Relaxed point defects in NiPt3Si4 (P21/m)

Each is one defect in a periodic cell, named by the atoms that it adds and removes. Nearby atoms may have rearranged, and its site needn't be the most stable one. Unless it was free, the lattice is the bulk crystal's, which may come from another functional.

One interstitial H atom (HNi8Pt24Si32), relaxed in LDA with the lattice free:
65
Lattice="5.4203 0 11.7094 10.8411 7.0451 11.7186 16.2608 14.0903 35.1283" pbc="T T T"
Si 1.702 0.875 2.548
Pt 2.7 0.878 4.748
Ni 5.418 2.634 7.638
Si 7.058 4.397 8.181
Pt 8.134 4.397 10.549
Si 6.4 2.637 11.221
Pt 10.843 6.165 13.597
Si 7.133 4.397 14.257
Si 9.19 6.159 15.263
Pt 8.127 4.397 16.46
Si 11.674 6.163 17.096
Si 9.979 4.397 18.053
Si 9.971 7.917 18.05
Ni 10.838 6.16 19.347
Si 12.468 7.915 19.887
Si 14.567 9.665 20.902
Pt 10.831 4.397 21.563
Pt 10.825 7.921 21.564
Pt 13.539 7.92 22.27
Si 11.82 6.157 22.93
Si 11.812 9.668 22.946
Si 15.273 7.921 23.936
Pt 13.551 6.156 24.59
Pt 13.553 9.677 24.587
Pt 16.272 9.68 25.308
Si 12.542 7.918 25.967
Si 14.593 9.676 26.951
Ni 16.247 7.921 27.511
Ni 16.251 11.442 27.502
Pt 13.481 11.442 28.126
Pt 13.54 7.916 28.167
Si 17.109 9.677 28.794
Si 15.326 11.442 29.623
Pt 18.946 9.685 30.413
Pt 18.946 13.199 30.413
Ni 16.249 9.683 31.05
Ni 16.249 13.201 31.05
H 16.197 11.442 31.07
Si 18.052 11.442 31.714
Si 19.987 13.219 32.611
Pt 16.276 11.442 33.318
Pt 18.986 11.442 34.002
Pt 18.96 14.964 33.979
Si 17.233 13.216 34.655
Si 20.694 14.963 35.645
Si 20.714 11.442 35.657
Pt 18.973 13.207 36.296
Pt 21.692 13.204 37.017
Pt 21.683 16.719 37.016
Si 17.941 11.442 37.645
Si 20.013 13.208 38.661
Ni 21.667 14.963 39.221
Si 22.529 13.207 40.503
Si 22.514 16.721 40.515
Si 20.812 14.967 41.469
Pt 24.381 16.731 42.106
Si 23.308 14.969 43.306
Si 25.376 16.716 44.314
Pt 21.665 14.963 44.983
Si 26.111 18.487 47.365
Pt 24.391 16.728 48.009
Si 25.45 16.725 50.391
Ni 27.076 18.487 50.928
Pt 29.801 20.244 53.816
Si 30.796 20.258 56.023
